Relaxed point defects in Lu2CuAl3 (R-3m)

Each is one defect in a periodic cell, named by the atoms that it adds and removes. Nearby atoms may have rearranged, and its site needn't be the most stable one. Unless it was free, the lattice is the bulk crystal's, which may come from another functional.

One Lu vacancy (Al24Cu8Lu15), relaxed in r2SCAN:
47
Lattice="-5.4308 3.1355 8.5361 -5.4308 -3.1355 -8.5361 0 -6.271 8.5361" pbc="T T T"
Al -5.431 -7.844 -2.121
Al -9.509 -0.781 -2.121
Al -1.353 -0.781 -2.121
Lu -5.431 -3.135 -0.725
Cu -8.14 -4.7 0.005
Cu -2.722 -4.7 0.005
Cu -5.431 -0.007 0.005
Lu -5.431 -6.26 0.556
Lu -8.137 -1.573 0.556
Lu -2.725 -1.573 0.556
Al -8.136 -6.272 2.139
Al -2.726 -6.272 2.139
Al -9.5 -3.91 2.139
Al -6.78 -3.914 2.127
Al -4.082 -3.914 2.127
Al -1.362 -3.91 2.139
Al -5.431 -1.578 2.127
Al -6.795 0.776 2.139
Al -4.067 0.776 2.139
Lu -5.431 -6.432 3.776
Lu -8.286 -1.487 3.776
Lu -2.576 -1.487 3.776
Cu -5.431 -3.135 4.254
Lu -8.134 -4.696 4.806
Lu -2.728 -4.696 4.806
Lu -5.431 -0.014 4.806
Al -6.81 -7.043 6.424
Al -4.052 -7.043 6.424
Al -5.431 -4.712 6.382
Al -9.505 -2.376 6.424
Al -1.357 -2.376 6.424
Al -6.796 -2.347 6.382
Al -4.065 -2.347 6.382
Al -8.126 0.013 6.424
Al -2.736 0.013 6.424
Lu -8.128 -4.693 7.995
Lu -2.733 -4.693 7.995
Lu -5.431 -0.021 7.995
Lu -5.431 -3.135 9.071
Al -9.506 -5.488 10.636
Al -1.356 -5.488 10.636
Al -5.431 1.57 10.636
Lu -5.431 -3.135 12.259
Cu -8.094 -4.673 12.812
Cu -2.767 -4.673 12.812
Cu -5.431 -0.06 12.812
Cu -5.431 -3.135 17.048

One Cu vacancy (Al24Cu7Lu16), relaxed in r2SCAN:
47
Lattice="-5.4308 3.1355 8.5361 -5.4308 -3.1355 -8.5361 0 -6.271 8.5361" pbc="T T T"
Al -5.431 -4.718 -6.37
Al -6.801 -2.344 -6.37
Al -4.06 -2.344 -6.37
Cu -2.715 -1.568 -4.268
Lu -5.431 -3.135 -3.711
Al -6.79 -5.479 -2.133
Al -4.072 -5.479 -2.133
Al -8.14 -3.14 -2.133
Al -2.722 -3.14 -2.133
Al -6.781 -0.787 -2.133
Al -4.081 -0.787 -2.133
Lu -5.431 -3.135 -0.539
Cu -2.715 -4.703 0
Cu -5.431 0 0
Lu -5.431 -6.241 0.556
Lu -8.12 -1.583 0.556
Lu -2.741 -1.583 0.556
Al -6.788 -3.919 2.139
Al -4.073 -3.919 2.139
Al -5.431 -1.568 2.139
Lu -5.431 -6.273 3.72
Lu -8.148 -1.567 3.72
Lu -2.714 -1.567 3.72
Cu -5.431 -3.135 4.268
Cu 0 -3.135 4.268
Cu -2.715 1.568 4.268
Lu -8.148 -4.704 4.816
Lu -2.714 -4.704 4.816
Lu -5.431 0.002 4.816
Al -5.431 -4.703 6.397
Al -6.788 -2.352 6.397
Al -4.073 -2.352 6.397
Lu -8.12 -4.688 7.98
Lu -2.741 -4.688 7.98
Lu -5.431 -0.03 7.98
Cu -2.715 -1.568 8.536
Lu -5.431 -3.135 9.075
Al -6.781 -5.484 10.669
Al -4.081 -5.484 10.669
Al -8.14 -3.131 10.669
Al -2.722 -3.131 10.669
Al -6.79 -0.792 10.669
Al -4.072 -0.792 10.669
Lu -5.431 -3.135 12.248
Al -6.801 -3.927 14.906
Al -4.06 -3.927 14.906
Al -5.431 -1.553 14.906

One Al vacancy (Al23Cu8Lu16), relaxed in r2SCAN:
47
Lattice="-5.4308 3.1355 8.5361 -5.4308 -3.1355 -8.5361 0 -6.271 8.5361" pbc="T T T"
Al -4.073 -2.357 -6.389
Cu -5.428 -6.266 -4.259
Lu -5.464 -3.122 -3.736
Al -4.05 -0.819 -2.165
Al -4.05 -5.452 -2.103
Lu -5.464 -3.149 -0.532
Cu -8.146 -4.702 0.005
Cu -5.428 -0.005 -0.009
Lu -5.424 -6.262 0.539
Lu -8.146 -1.569 0.549
Lu -2.715 -1.588 0.521
Al -2.715 -6.271 2.134
Al -9.502 -3.918 2.142
Al -6.79 -3.918 2.142
Al -4.073 -3.914 2.121
Al -5.431 -1.568 2.134
Al 0 -1.568 2.134
Al -6.789 0.779 2.147
Lu -5.424 -6.28 3.729
Lu -2.715 -1.567 3.719
Lu -8.146 -1.547 3.747
Cu -2.715 -7.784 4.238
Cu -5.434 -3.13 4.277
Cu -2.715 1.567 4.263
Lu -8.146 -4.678 4.816
Lu -2.715 -4.673 4.793
Lu -5.397 0.013 4.8
Al -9.501 -7.051 6.405
Al -6.792 -7.051 6.405
Al -5.431 -4.703 6.402
Al 0 -4.703 6.402
Al -4.07 -2.356 6.399
Al -1.361 -2.356 6.399
Al -6.811 -2.317 6.433
Al -2.715 0 6.402
Al -6.811 2.317 6.371
Lu -8.146 -4.734 8.011
Lu -2.715 -4.728 7.988
Lu -5.397 -0.013 8.004
Cu -5.434 3.13 8.527
Cu -8.146 -1.623 8.567
Lu -5.438 -3.127 9.075
Al -4.071 -5.489 10.663
Al -1.36 -5.489 10.663
Al -2.715 -3.135 10.67
Al -6.789 -0.779 10.658
Lu -5.438 -3.144 12.266
